Relaxed structures from a DFT study of these cases:
- an O vacancy with added N near the interface of amorphous Al2O3 on bixbyite In2O3(001)
- an O vacancy near the interface of amorphous Al2O3 on bixbyite In2O3(001)

They can include metastable forms and reference structures, such as a clean host or a free molecule. Learned potentials proposed many of the starting structures, and made any amorphous part.

A periodic cell (Al44In48NO137, charge +2, net moment 1 μB), relaxed in r2SCAN:
230
Lattice="10.1571 0 0 0 10.1571 0 0 0 26.5713" pbc="T T T"
O 6.563 4.116 0.084
O 2.015 4.555 0.332
O 3.918 9.521 0.331
In 2.709 7.829 0.968
In 7.918 2.751 1.112
In 0.114 5.006 1.102
In 0.241 9.882 1.074
In 5.327 0.614 1.241
In 5.368 5.467 1.25
In 7.632 7.79 1.153
In 2.745 2.805 1.263
O 9.335 1.285 2.083
O 1.223 6.48 2.144
O 6.329 9.13 2.131
O 4.245 4.058 2.236
O 4.027 6.819 2.332
O 1.739 9.202 2.414
O 8.768 4.171 2.483
O 6.813 6.367 2.523
O 9.097 8.699 2.473
O 3.692 1.35 2.55
O 6.534 1.78 2.616
O 1.395 3.652 2.7
In 7.834 0.148 3.319
In 2.678 5.268 3.311
In 9.993 2.691 3.684
In 0.483 7.777 3.654
In 5.529 7.781 3.662
In 4.933 2.685 3.768
In 2.678 0.164 3.994
In 7.788 5.232 4.057
O 1.347 1.695 4.834
O 6.447 3.686 4.834
O 9.106 6.813 4.804
O 4.003 8.721 4.766
O 8.75 1.273 4.865
O 3.655 4.14 4.907
O 1.728 6.352 4.885
O 6.794 9.201 4.856
O 6.307 6.44 5.233
O 1.252 9.107 5.211
O 4.1 1.336 5.284
O 9.198 4.027 5.262
In 0.142 0.477 6.21
In 2.675 2.698 6.211
In 7.771 2.683 6.219
In 5.208 4.9 6.23
In 0.149 5.578 6.209
In 2.661 7.767 6.212
In 7.741 7.769 6.197
In 5.216 9.949 6.203
O 6.33 1.339 7.175
O 1.243 4.027 7.204
O 4.081 6.425 7.207
O 9.174 9.096 7.18
O 1.7 1.26 7.584
O 9.092 1.696 7.639
O 6.769 4.097 7.558
O 8.701 6.334 7.558
O 6.39 8.72 7.632
O 3.623 9.188 7.558
O 4 3.65 7.671
O 1.315 6.802 7.656
In 7.738 0.128 8.38
In 2.652 5.216 8.407
In 0.481 2.659 8.74
In 5.54 2.668 8.736
In 9.901 7.741 8.749
In 4.833 7.777 8.75
In 2.633 0.128 9.1
In 7.728 5.209 9.076
O 9.084 3.61 9.848
O 6.749 1.222 9.924
O 3.983 1.704 9.912
O 6.357 6.779 9.867
O 1.267 8.713 9.908
O 8.669 9.16 9.946
O 1.693 4.08 9.98
O 3.582 6.344 9.961
O 6.337 4.012 10.309
O 4.022 9.116 10.346
O 1.206 1.303 10.38
O 9.123 6.379 10.352
In 7.754 2.615 11.215
In 0.108 4.813 11.247
In 5.155 5.529 11.229
In 5.157 0.524 11.29
In 2.648 2.636 11.315
In 7.672 7.737 11.273
In 2.6 7.765 11.271
In 0.063 9.908 11.308
O 4.079 3.99 12.195
O 6.223 9.108 12.193
O 1.171 6.349 12.298
O 9.126 1.261 12.375
O 6.388 1.803 12.637
O 8.78 3.962 12.602
O 6.624 6.303 12.668
O 3.899 6.824 12.685
O 9.017 8.668 12.674
O 1.608 9.093 12.747
O 3.591 1.278 12.846
O 1.317 3.553 12.763
In 7.601 0.09 13.449
In 2.631 5.207 13.37
In 0.327 7.609 13.796
In 5.328 7.831 13.761
In 10.021 2.527 13.858
In 4.853 2.714 13.894
In 7.708 5.034 13.94
In 2.549 0.052 14.239
O 8.839 6.585 14.706
O 3.725 4.278 14.833
O 6.887 8.824 14.791
O 4.129 9.096 14.976
O 1.022 1.212 15.117
O 6.508 3.707 15.068
O 8.617 0.891 15.233
O 5.909 1.28 15.212
O 1.858 6.217 15.24
O 8.998 3.506 15.466
Al 7.567 7.461 15.515
O 6.178 6.37 15.622
O 0.673 8.658 15.616
Al 7.418 2.17 15.723
Al 9.989 0.058 16.131
Al 4.843 0.166 16.066
O 3.378 1.181 16.274
O 1.426 3.724 16.311
Al 2.863 4.873 16.267
Al 6.021 4.806 16.422
Al 1.861 1.976 16.728
Al 9.945 4.424 16.684
Al 1.297 7.118 16.73
O 4.564 4.144 17.153
O 9.928 6.151 17.213
O 7.944 7.918 17.212
O 7.584 4.826 17.379
N 8.951 8.872 17.408
O 7.235 2.064 17.49
O 5.651 9.766 17.541
O 0.584 0.943 17.576
O 2.588 6.012 17.636
O 1.388 8.359 18.105
Al 8.167 6.315 18.233
O 2.365 2.773 18.442
O 9.691 3.742 18.364
Al 7.937 3.342 18.506
Al 4.109 3.189 18.555
Al 6.487 0.829 18.66
Al 5.829 8.303 18.702
O 4.129 7.902 18.883
Al 9.992 8.301 18.909
O 6.506 6.649 19.008
O 4.958 1.766 19.299
Al 2.657 8.707 19.323
Al 0.849 0.827 19.362
Al 1.052 3.641 19.361
Al 3.158 6.135 19.369
O 9.079 6.996 19.64
O 6.83 9.46 19.637
O 2.526 0.263 19.715
O 6.806 3.962 19.659
O 4.18 4.567 19.672
O 7.709 1.564 19.921
O 9.832 9.722 19.899
O 1.737 5.016 20.163
O 0.387 2.264 20.297
Al 6.013 5.469 20.448
O 2.123 7.39 20.355
Al 4.016 1.019 20.772
Al 8.193 9.989 20.779
Al 6.555 2.667 20.926
O 4.487 6.419 21.091
Al 8.619 6.876 21.401
O 3.191 2.481 21.522
Al 3.833 4.208 21.452
O 5.649 1.28 21.706
Al 9.384 2.385 21.704
O 7.316 5.784 21.653
Al 1.682 6.196 21.689
O 5.538 4.025 21.775
O 3.806 9.549 21.755
O 7.912 8.477 21.853
O 7.857 3.114 22.031
O 9.106 0.682 22.129
O 10.091 6.182 22.113
Al 4.069 7.758 22.186
O 0.245 3.474 22.627
O 2.582 4.723 22.576
O 1.518 1.021 22.915
Al 1.927 2.91 22.852
O 2.489 7.37 22.879
Al 6.967 4.347 23.059
Al 2.972 0.044 23.185
Al 0.039 0.134 23.433
Al 6.961 8.375 23.409
Al 5.776 1.253 23.479
Al 10.004 5.018 23.502
O 5.245 7.83 23.523
O 0.152 8.617 23.946
O 6.936 10.1 24.012
O 4.143 0.992 24.087
O 6.208 2.813 24.123
O 6.152 5.491 24.14
O 8.444 4.742 24.171
O 7.99 7.426 24.445
O 1.796 3.2 24.631
O 0.954 5.899 24.599
Al 1.812 7.758 24.561
O 2.537 9.413 24.644
O 9.561 1.119 24.815
Al 4.875 6.441 24.907
O 4.183 4.654 25.338
Al 2.408 4.935 25.252
Al 7.503 5.836 25.297
Al 7.978 0.432 25.398
Al 9.48 7.842 25.413
O 3.181 6.867 25.485
Al 0.555 2.318 25.592
Al 5.338 3.32 25.576
Al 3.28 0.533 25.744
O 6.064 6.794 26.299
O 0.919 8.133 26.318
O 8.642 9.213 26.318
O 4.278 2.06 26.423
O 1.653 1.221 26.54
O 6.972 1.267 26.503
O 9.648 3.297 26.542
O 8.835 6.396 26.547

A periodic cell (Al44In48NO137, charge +3), relaxed in r2SCAN:
230
Lattice="10.1571 0 0 0 10.1571 0 0 0 26.5713" pbc="T T T"
O 9.518 3.29 0.027
O 8.782 6.362 0.016
O 6.478 4.099 0.087
O 1.909 4.51 0.283
O 3.837 9.528 0.32
In 2.658 7.838 0.985
In 7.822 2.724 1.141
In 0.173 9.862 1.065
In 5.261 0.597 1.245
In 2.688 2.805 1.245
In 0.052 4.98 1.153
In 7.585 7.789 1.156
In 5.347 5.47 1.303
O 9.291 1.267 2.076
O 1.196 6.479 2.134
O 6.281 9.126 2.135
O 4.187 4.055 2.222
O 3.99 6.827 2.342
O 1.692 9.222 2.407
O 3.64 1.361 2.536
O 8.704 4.144 2.511
O 6.791 6.369 2.544
O 9.058 8.685 2.469
O 6.48 1.762 2.621
O 1.346 3.664 2.689
In 7.804 0.139 3.324
In 2.648 5.269 3.321
In 9.963 2.681 3.689
In 0.463 7.785 3.656
In 5.512 7.781 3.682
In 4.901 2.695 3.765
In 2.656 0.17 3.994
In 7.777 5.236 4.083
O 1.34 1.71 4.834
O 6.433 3.681 4.835
O 9.103 6.816 4.808
O 3.993 8.738 4.765
O 8.738 1.268 4.864
O 3.646 4.151 4.904
O 1.719 6.368 4.882
O 6.787 9.198 4.862
O 6.31 6.447 5.249
O 1.247 9.114 5.209
O 4.096 1.34 5.274
O 9.198 4.032 5.272
In 0.15 0.489 6.212
In 2.683 2.704 6.213
In 7.775 2.688 6.221
In 5.217 4.898 6.233
In 0.159 5.581 6.214
In 2.667 7.78 6.211
In 7.754 7.777 6.205
In 5.224 9.968 6.204
O 6.344 1.349 7.182
O 1.265 4.038 7.202
O 4.1 6.438 7.2
O 9.195 9.104 7.187
O 1.727 1.262 7.586
O 9.115 1.709 7.639
O 6.797 4.114 7.561
O 8.734 6.353 7.562
O 6.418 8.739 7.631
O 3.648 9.193 7.557
O 4.027 3.653 7.67
O 1.343 6.809 7.656
In 7.77 0.138 8.378
In 2.689 5.232 8.397
In 0.518 2.664 8.735
In 5.582 2.687 8.742
In 4.875 7.783 8.735
In 9.95 7.765 8.749
In 2.686 0.144 9.101
In 7.78 5.22 9.073
O 6.808 1.233 9.928
O 4.049 1.704 9.916
O 9.143 3.626 9.851
O 6.42 6.81 9.859
O 1.33 8.73 9.908
O 1.757 4.091 9.959
O 3.639 6.353 9.963
O 8.724 9.191 9.964
O 6.407 4.026 10.313
O 9.184 6.404 10.347
O 4.109 9.132 10.34
O 1.264 1.326 10.392
In 7.824 2.616 11.213
In 0.191 4.854 11.212
In 5.238 5.564 11.214
In 5.248 0.516 11.297
In 2.729 2.66 11.288
In 2.693 7.792 11.267
In 7.734 7.769 11.27
In 0.127 9.924 11.314
O 4.177 4.007 12.176
O 1.262 6.375 12.291
O 6.299 9.117 12.289
O 9.193 1.261 12.421
O 6.475 1.801 12.637
O 8.867 3.993 12.582
O 6.73 6.332 12.637
O 1.419 3.616 12.718
O 4.027 6.877 12.696
O 9.095 8.656 12.704
O 1.689 9.109 12.717
O 3.691 1.288 12.83
In 2.759 5.246 13.318
In 7.674 0.064 13.533
In 10.114 2.62 13.785
In 0.41 7.612 13.789
In 4.945 2.716 13.863
In 7.772 5.071 13.894
In 5.482 7.8 13.866
In 2.683 0.026 14.182
O 3.778 4.279 14.813
O 9.031 6.449 14.832
O 7.112 8.731 14.923
O 1.245 1.394 15.012
O 6.603 3.669 14.996
O 4.244 9.121 15.052
O 6.076 1.222 15.194
O 2.089 6.39 15.192
O 8.771 0.862 15.28
O 9.078 3.488 15.471
O 6.28 6.319 15.5
O 0.949 8.848 15.494
Al 7.561 2.179 15.701
Al 7.76 7.355 15.693
Al 0.152 0.251 15.926
Al 4.93 0.236 16.106
Al 2.951 5 16.219
O 3.524 1.317 16.312
O 1.464 3.917 16.302
Al 6.102 4.771 16.316
Al 9.935 4.567 16.639
Al 1.641 7.399 16.626
Al 1.989 2.144 16.676
O 4.644 4.222 17.1
O 0.087 6.445 17.204
O 7.623 4.819 17.331
N 9.293 7.771 17.327
O 0.669 1.042 17.451
O 7.281 2.114 17.454
O 7.956 7.355 17.478
O 2.761 6.178 17.599
O 5.662 9.84 17.65
O 1.498 8.547 18.025
O 9.749 3.916 18.336
O 2.442 2.879 18.38
Al 4.164 3.29 18.488
Al 8.008 3.344 18.546
Al 6.559 0.952 18.676
Al 7.699 5.987 18.752
Al 5.77 8.464 18.88
Al 0.107 7.811 19.04
O 4.077 8.031 19.117
Al 0.761 0.697 19.205
O 5.054 1.95 19.343
Al 1.081 3.602 19.335
O 6.253 6.807 19.332
Al 3.198 6.199 19.357
Al 2.582 8.802 19.396
O 4.261 4.662 19.602
O 2.482 0.357 19.706
O 7.067 4.4 19.659
O 9.809 9.479 19.712
O 6.899 9.623 19.714
O 7.732 1.94 19.823
O 9.005 6.719 19.787
O 0.303 2.161 20.086
O 1.868 4.967 20.175
O 1.686 7.41 20.179
Al 5.832 5.512 20.636
Al 3.921 1.089 20.758
Al 8.341 9.643 20.794
Al 6.399 2.712 20.912
O 4.158 6.396 21.149
Al 9.173 2.328 21.43
O 3.037 2.524 21.439
Al 3.618 4.264 21.356
Al 8.571 6.674 21.554
O 5.531 1.29 21.682
O 5.37 4.024 21.69
Al 1.59 6.172 21.704
O 3.682 9.544 21.739
O 7.135 5.777 21.863
O 7.912 8.318 21.895
O 9.071 0.609 21.974
O 7.697 3.046 22.05
O 10.056 6.041 22.203
O 0.091 3.418 22.31
Al 3.952 7.785 22.267
O 2.435 4.712 22.608
Al 1.73 2.91 22.745
O 2.336 7.411 22.821
O 1.428 1.058 22.946
Al 2.875 0.082 23.174
Al 6.949 4.267 23.151
Al 10.083 0.174 23.412
Al 6.913 8.286 23.439
Al 5.709 1.225 23.456
O 5.194 7.738 23.511
Al 10.069 4.806 23.596
O 0.065 8.667 23.942
O 6.857 10.04 23.977
O 4.057 1.027 24.052
O 6.139 2.774 24.125
O 8.444 4.645 24.21
O 6.109 5.378 24.24
O 1.284 3.44 24.474
O 7.944 7.333 24.458
Al 1.718 7.789 24.551
O 2.514 9.396 24.612
O 0.819 6.029 24.655
O 9.408 1.145 24.766
Al 4.816 6.363 24.935
O 4.032 4.603 25.245
Al 2.29 5.049 25.254
Al 7.882 0.381 25.394
Al 7.481 5.749 25.354
O 3.111 6.851 25.444
Al 9.445 7.767 25.401
Al 0.372 2.347 25.583
Al 5.245 3.332 25.552
Al 3.212 0.541 25.728
O 5.989 6.768 26.316
O 0.874 8.172 26.319
O 8.578 9.166 26.288
O 1.584 1.285 26.418
O 4.21 2.057 26.403
O 6.896 1.222 26.509

A periodic cell (Al44In48NO137, charge +3), relaxed in r2SCAN:
230
Lattice="10.1571 0 0 0 10.1571 0 0 0 26.5713" pbc="T T T"
O 6.568 4.114 0.071
O 2.01 4.559 0.319
O 3.909 9.502 0.321
In 2.694 7.823 0.969
In 7.913 2.743 1.111
In 0.112 4.995 1.108
In 0.235 9.879 1.078
In 5.318 0.604 1.239
In 7.631 7.785 1.155
In 2.742 2.806 1.254
In 5.37 5.461 1.253
O 9.329 1.283 2.082
O 1.216 6.48 2.144
O 6.325 9.127 2.128
O 4.24 4.055 2.23
O 4.02 6.818 2.323
O 1.733 9.201 2.413
O 3.684 1.349 2.544
O 8.759 4.168 2.483
O 6.807 6.368 2.523
O 9.092 8.698 2.471
O 6.525 1.777 2.608
O 1.388 3.653 2.69
In 7.827 0.149 3.32
In 2.67 5.27 3.312
In 9.985 2.696 3.686
In 0.476 7.779 3.657
In 5.519 7.786 3.662
In 4.927 2.686 3.764
In 2.668 0.171 3.993
In 7.783 5.237 4.059
O 1.339 1.704 4.839
O 6.437 3.692 4.835
O 9.097 6.821 4.809
O 3.994 8.729 4.769
O 8.741 1.28 4.866
O 3.647 4.146 4.904
O 1.72 6.358 4.89
O 6.784 9.209 4.857
O 6.299 6.448 5.234
O 1.242 9.117 5.212
O 4.09 1.345 5.284
O 9.192 4.036 5.265
In 0.133 0.487 6.211
In 2.666 2.71 6.211
In 7.762 2.694 6.218
In 5.197 4.912 6.225
In 0.138 5.59 6.213
In 2.65 7.781 6.213
In 7.731 7.779 6.199
In 5.207 9.961 6.202
O 6.318 1.353 7.181
O 1.235 4.043 7.211
O 4.071 6.439 7.21
O 9.166 9.108 7.191
O 1.69 1.274 7.597
O 9.082 1.709 7.643
O 6.758 4.111 7.563
O 8.694 6.351 7.567
O 6.38 8.734 7.638
O 3.609 9.205 7.572
O 3.987 3.665 7.673
O 1.306 6.822 7.668
In 7.728 0.144 8.376
In 2.644 5.234 8.403
In 0.47 2.673 8.738
In 5.53 2.688 8.733
In 4.816 7.796 8.747
In 9.894 7.76 8.757
In 2.624 0.153 9.114
In 7.708 5.23 9.076
O 9.074 3.628 9.85
O 6.744 1.242 9.93
O 3.976 1.739 9.932
O 6.335 6.8 9.871
O 1.253 8.736 9.946
O 1.687 4.096 9.984
O 3.566 6.366 9.969
O 8.66 9.189 9.961
O 6.317 4.034 10.326
O 1.202 1.331 10.411
O 9.097 6.401 10.362
O 4.004 9.142 10.369
In 7.746 2.635 11.21
In 0.103 4.834 11.23
In 5.128 5.557 11.231
In 5.159 0.548 11.282
In 2.642 2.691 11.323
In 2.592 7.781 11.287
In 7.645 7.768 11.257
In 0.05 9.933 11.32
O 6.21 9.134 12.211
O 4.056 4.05 12.256
O 1.173 6.354 12.254
O 9.117 1.272 12.4
O 8.784 3.977 12.598
O 6.389 1.831 12.651
O 6.594 6.339 12.669
O 3.886 6.862 12.715
O 8.993 8.675 12.69
O 3.595 1.34 12.84
O 1.335 3.588 12.823
O 1.549 9.112 12.843
In 7.587 0.103 13.452
In 2.6 5.292 13.457
In 10.011 2.557 13.849
In 0.27 7.573 13.761
In 5.338 7.843 13.792
In 4.861 2.783 13.87
In 7.69 5.072 13.895
In 2.595 0.126 14.201
O 8.827 6.551 14.716
O 6.885 8.851 14.823
O 3.732 4.37 14.898
O 4.123 9.127 14.974
O 6.519 3.771 15.065
O 1.686 6.669 15.06
O 8.521 0.971 15.236
O 0.968 1.132 15.162
O 5.846 1.358 15.233
O 9.016 3.492 15.483
Al 7.638 7.518 15.562
Al 7.359 2.236 15.72
O 6.228 6.421 15.706
Al 4.843 0.18 16.065
O 9.868 8.669 16.057
Al 9.828 0.305 16.224
O 3.355 1.184 16.26
O 1.45 3.71 16.269
Al 3.073 4.53 16.494
Al 6.128 4.847 16.462
Al 1.854 1.953 16.739
Al 9.939 4.383 16.715
Al 1.406 6.938 16.768
O 4.721 4.021 17.183
O 10.047 6.088 17.275
O 7.985 7.893 17.285
O 7.689 4.796 17.409
N 9.181 8.758 17.392
O 7.263 2.045 17.489
O 5.639 9.756 17.541
O 0.554 1.04 17.636
O 2.706 5.902 17.563
O 1.556 8.375 17.85
Al 8.201 6.318 18.256
O 2.477 2.875 18.374
O 9.753 3.691 18.395
Al 4.24 3.141 18.625
Al 7.999 3.27 18.551
Al 6.539 0.789 18.65
Al 5.896 8.267 18.656
O 4.173 7.845 18.893
O 6.51 6.596 19.004
Al 0.166 8.062 19.013
Al 2.724 8.744 19.158
O 5.015 1.705 19.325
Al 0.835 0.765 19.402
Al 1.123 3.615 19.376
Al 3.224 6.141 19.36
O 2.56 0.272 19.631
O 6.806 3.896 19.642
O 6.882 9.425 19.606
O 4.265 4.574 19.654
O 9.121 6.926 19.656
O 7.774 1.544 19.898
O 9.908 9.586 19.859
O 1.826 5.03 20.138
O 1.83 7.47 20.104
O 0.454 2.235 20.307
Al 6.014 5.397 20.412
Al 8.27 9.897 20.737
Al 4.038 1.004 20.786
Al 6.568 2.622 20.931
O 4.304 6.411 21.054
Al 3.823 4.235 21.45
Al 8.609 6.832 21.395
O 3.194 2.491 21.479
O 7.284 5.763 21.626
Al 1.662 6.2 21.648
O 5.658 1.257 21.715
Al 9.393 2.354 21.692
O 3.788 9.546 21.729
O 5.532 4.017 21.76
O 7.927 8.438 21.839
O 7.863 3.084 22.026
O 9.145 0.637 22.078
O 10.086 6.139 22.088
Al 4.058 7.771 22.195
O 0.244 3.46 22.599
O 2.562 4.721 22.572
Al 1.926 2.905 22.845
O 2.433 7.411 22.776
O 1.524 1.02 22.899
Al 6.964 4.317 23.064
Al 2.967 0.041 23.176
Al 0.046 0.119 23.426
Al 6.975 8.359 23.4
Al 5.784 1.233 23.49
Al 10.01 4.995 23.496
O 5.255 7.81 23.483
O 0.144 8.604 23.937
O 6.947 10.082 24.002
O 4.142 0.98 24.075
O 6.206 2.803 24.115
O 6.155 5.478 24.126
O 8.445 4.724 24.156
O 7.992 7.405 24.439
Al 1.793 7.745 24.531
O 1.779 3.203 24.618
O 0.949 5.903 24.574
O 2.539 9.391 24.62
O 9.556 1.116 24.789
Al 4.876 6.406 24.907
Al 2.408 4.94 25.24
O 4.184 4.633 25.333
Al 7.502 5.816 25.298
Al 7.982 0.422 25.396
O 3.175 6.843 25.41
Al 9.478 7.825 25.414
Al 0.547 2.312 25.585
Al 5.34 3.301 25.579
Al 3.27 0.516 25.74
O 6.057 6.78 26.289
O 0.926 8.12 26.304
O 8.648 9.205 26.313
O 4.272 2.043 26.415
O 1.647 1.209 26.522
O 6.965 1.263 26.488
O 9.643 3.289 26.538
O 8.831 6.386 26.546

A periodic cell (Al44In48NO137, charge +3), relaxed in r2SCAN:
230
Lattice="10.1571 0 0 0 10.1571 0 0 0 26.5713" pbc="T T T"
O 6.58 4.115 0.046
O 2.017 4.524 0.298
O 3.906 9.467 0.329
In 2.688 7.785 0.965
In 7.912 2.72 1.105
In 0.116 4.975 1.085
In 0.225 9.835 1.065
In 5.313 0.574 1.242
In 2.734 2.777 1.249
In 7.623 7.763 1.157
In 5.358 5.446 1.253
O 9.332 1.258 2.066
O 1.221 6.451 2.133
O 6.329 9.109 2.132
O 4.243 4.027 2.212
O 4.021 6.797 2.335
O 1.737 9.178 2.405
O 3.693 1.333 2.54
O 8.768 4.148 2.468
O 6.806 6.343 2.519
O 9.095 8.673 2.464
O 6.534 1.761 2.597
O 1.395 3.641 2.677
In 7.842 0.137 3.311
In 2.681 5.252 3.305
In 0.498 7.769 3.646
In 9.997 2.681 3.671
In 5.535 7.767 3.664
In 4.948 2.678 3.752
In 2.686 0.157 3.982
In 7.812 5.231 4.048
O 1.367 1.703 4.819
O 6.466 3.684 4.818
O 9.126 6.815 4.797
O 4.023 8.731 4.758
O 6.812 9.202 4.85
O 8.763 1.274 4.852
O 3.68 4.146 4.888
O 1.749 6.359 4.877
O 6.34 6.446 5.23
O 1.27 9.111 5.202
O 4.121 1.342 5.271
O 9.225 4.035 5.251
In 0.168 0.492 6.194
In 2.705 2.712 6.193
In 7.796 2.698 6.205
In 5.239 4.906 6.211
In 0.176 5.591 6.202
In 2.688 7.783 6.198
In 7.775 7.784 6.189
In 5.247 9.969 6.189
O 6.356 1.361 7.176
O 1.289 4.056 7.182
O 4.122 6.445 7.186
O 9.208 9.118 7.173
O 6.811 4.126 7.548
O 3.659 9.205 7.548
O 1.735 1.28 7.569
O 9.126 1.72 7.623
O 8.754 6.368 7.556
O 6.432 8.746 7.622
O 4.038 3.667 7.656
O 1.36 6.83 7.657
In 7.772 0.162 8.367
In 2.711 5.252 8.389
In 0.518 2.696 8.701
In 5.587 2.707 8.73
In 4.882 7.795 8.719
In 9.966 7.789 8.742
In 2.694 0.17 9.08
In 7.778 5.249 9.058
O 9.136 3.659 9.818
O 6.807 1.268 9.938
O 4.042 1.739 9.914
O 1.748 4.119 9.935
O 6.424 6.829 9.857
O 1.341 8.763 9.936
O 8.727 9.217 9.928
O 3.659 6.384 9.958
O 6.384 4.065 10.299
O 4.109 9.166 10.322
O 1.265 1.368 10.358
O 9.191 6.448 10.351
In 7.796 2.694 11.209
In 0.18 4.869 11.184
In 5.255 5.608 11.248
In 7.711 7.799 11.248
In 5.223 0.549 11.286
In 2.703 2.707 11.274
In 2.736 7.834 11.273
In 0.115 10.001 11.265
O 4.146 4.055 12.16
O 1.324 6.379 12.224
O 6.282 9.147 12.249
O 9.191 1.352 12.369
O 8.8 4.104 12.541
O 9.068 8.767 12.615
O 6.444 1.839 12.657
O 1.42 3.68 12.726
O 6.749 6.356 12.697
O 4.041 6.901 12.706
O 3.616 1.343 12.823
O 1.652 9.141 12.79
In 7.678 0.153 13.412
In 2.769 5.295 13.382
In 0.346 7.587 13.565
In 4.907 2.798 13.786
In 10.032 2.772 13.771
In 5.525 7.814 13.894
In 7.889 5.183 14.052
In 2.6 0.159 14.238
O 9.021 6.762 14.713
O 3.941 4.377 14.814
O 7.043 8.977 14.907
O 4.14 9.059 14.963
O 1.016 1.429 15.057
O 8.489 1.376 15.139
O 6.617 3.76 15.085
O 5.659 1.343 15.262
O 9.315 4.01 15.32
O 2.188 6.293 15.338
O 0.678 8.769 15.406
O 6.444 6.494 15.636
Al 7.98 7.765 15.737
Al 7.074 2.178 15.78
N 9.661 9.106 15.804
Al 4.76 0.097 16.11
Al 9.855 0.807 16.067
O 3.248 1.02 16.321
Al 3.105 4.865 16.297
O 1.64 3.798 16.364
Al 6.098 4.908 16.367
Al 0.02 4.583 16.716
Al 1.952 2.072 16.83
Al 1.666 6.965 16.894
O 4.697 4.118 17.147
O 0.107 6.259 17.274
O 7.568 4.871 17.439
O 7.244 2.058 17.533
O 8.193 7.83 17.514
O 0.503 1.182 17.578
O 5.639 9.751 17.554
O 2.858 5.953 17.752
O 1.305 8.38 17.963
O 9.768 3.79 18.325
Al 7.776 6.337 18.409
O 2.464 2.788 18.485
Al 7.988 3.407 18.478
Al 9.778 7.916 18.534
Al 4.198 3.216 18.584
Al 6.457 0.798 18.719
Al 5.665 8.339 18.77
O 3.977 8.009 18.971
O 6.21 6.64 19.105
Al 0.624 0.697 19.323
O 4.934 1.734 19.312
Al 1.091 3.563 19.407
Al 2.428 8.681 19.357
Al 3.258 6.167 19.508
O 9.6 9.492 19.527
O 2.313 0.229 19.732
O 6.845 3.91 19.693
O 4.271 4.556 19.709
O 8.974 6.753 19.66
O 6.662 9.423 19.726
O 7.679 1.453 19.963
O 0.285 2.187 20.239
O 1.869 4.863 20.294
O 1.954 7.289 20.306
Al 5.904 5.354 20.531
Al 8.157 9.833 20.711
Al 3.923 0.98 20.772
Al 6.51 2.583 20.932
O 4.35 6.398 21.113
Al 8.576 6.75 21.415
O 3.091 2.431 21.51
Al 3.71 4.146 21.458
O 5.548 1.239 21.713
Al 9.319 2.283 21.675
O 7.229 5.704 21.699
Al 1.63 6.133 21.724
O 3.709 9.512 21.745
O 5.453 3.956 21.789
O 7.89 8.367 21.834
O 9.16 0.53 22.008
O 7.792 2.989 22.073
O 10.043 6.068 22.127
Al 4.003 7.749 22.219
O 0.185 3.384 22.602
O 2.557 4.662 22.704
O 1.474 0.969 22.939
Al 1.862 2.838 22.877
O 2.417 7.338 22.868
Al 6.907 4.248 23.083
Al 2.922 0.005 23.202
Al 0.001 0.057 23.416
Al 6.942 8.307 23.396
Al 5.73 1.196 23.476
Al 9.95 4.92 23.522
O 5.213 7.782 23.514
O 0.104 8.548 23.946
O 6.914 10.045 23.981
O 4.104 0.936 24.1
O 6.159 2.756 24.13
O 6.085 5.425 24.147
O 8.38 4.658 24.182
O 7.941 7.336 24.444
O 1.737 3.137 24.641
O 0.888 5.839 24.606
Al 1.756 7.708 24.568
O 2.501 9.353 24.651
O 9.512 1.066 24.777
Al 4.838 6.422 24.919
Al 2.378 4.879 25.191
Al 7.454 5.741 25.34
Al 7.939 0.38 25.385
O 4.169 4.601 25.367
O 3.14 6.811 25.449
Al 9.433 7.767 25.409
Al 0.513 2.243 25.589
Al 5.324 3.261 25.599
Al 3.25 0.475 25.753
O 6.025 6.761 26.295
O 0.882 8.074 26.316
O 8.605 9.161 26.3
O 4.257 2.011 26.427
O 1.624 1.161 26.535
O 6.946 1.244 26.483
O 9.636 3.258 26.531
O 8.8 6.341 26.555
